Relaxed point defects in NiSi64 (R-3m)

Each is one defect in a periodic cell, named by the atoms that it adds and removes. Nearby atoms may have rearranged, and its site needn't be the most stable one. Unless it was free, the lattice is the bulk crystal's, which may come from another functional.

One interstitial N atom (NNiSi64, net moment 1 μB), relaxed in r2SCAN with the lattice free:
66
Lattice="-7.7434 4.5192 6.3648 -7.675 -4.4565 -6.3256 0.0201 -8.8973 6.2899" pbc="T T T"
Si -9.624 -3.324 -3.509
Si -5.744 -3.324 -3.517
Si -7.743 -6.658 -3.326
Si -7.685 -4.403 -2.698
Si -13.675 -1.501 -0.468
Si -7.612 -11.037 -0.45
Si -5.736 -7.796 -0.408
Si -11.507 -4.439 -0.365
Si -7.658 -4.431 -0.358
Si -3.786 -4.429 -0.394
Si -9.676 -1.088 -0.355
Si -5.837 -1.098 -0.373
Si -2.082 -1.051 -0.412
Si -9.636 -7.786 -0.324
Si -7.677 -8.864 0.429
Si -5.715 -5.56 0.389
Si -9.586 -5.543 0.421
Si -11.601 -2.197 0.431
Si -7.75 -2.22 0.409
Si -3.937 -2.213 0.429
Si -3.818 -8.912 2.741
Si -1.88 -5.536 2.729
Si -7.719 -2.263 2.747
Si -5.781 1.106 2.723
Si -11.559 -8.897 2.803
Si -7.684 -8.893 2.789
Si -5.745 -5.573 2.755
Si -13.469 -5.527 2.756
Si -9.622 -5.538 2.786
Si -11.585 -2.171 2.795
Si -3.865 -2.214 2.799
Si -9.634 1.134 2.804
Si -3.797 -6.674 3.517
Si -7.696 -0.049 3.474
Si -9.621 -9.995 3.575
Si -5.748 -10.005 3.563
Si -11.551 -6.65 3.564
Si -7.686 -6.656 3.564
Si -5.782 -3.354 3.564
Si -13.5 -3.3 3.584
Si -9.657 -3.306 3.583
Si -3.871 0.015 3.592
Si -11.567 0.054 3.608
Si -1.98 -3.36 3.656
Si -7.481 -0.086 5.794
Si -3.794 -6.663 5.886
Si -11.489 -6.599 5.922
Si -7.678 -6.641 5.931
Si -5.75 -3.41 5.933
Si -9.607 -3.214 5.951
N -7.026 1.533 6.173
Ni -15.192 -8.795 6.322
Si -9.597 -7.756 6.725
Si -5.733 -7.769 6.668
Si -1.893 -7.741 6.744
Si -11.531 -4.365 6.738
Si -7.722 -4.413 6.732
Si -5.686 -1.223 6.721
Si -9.533 -0.942 6.723
Si -13.399 -7.61 6.794
Si -3.85 -4.487 6.767
Si -8.073 2.533 7.1
Si -7.723 -4.402 9.102
Si -5.819 -5.581 9.835
Si -9.642 -5.53 9.884
Si -7.716 -2.157 9.881
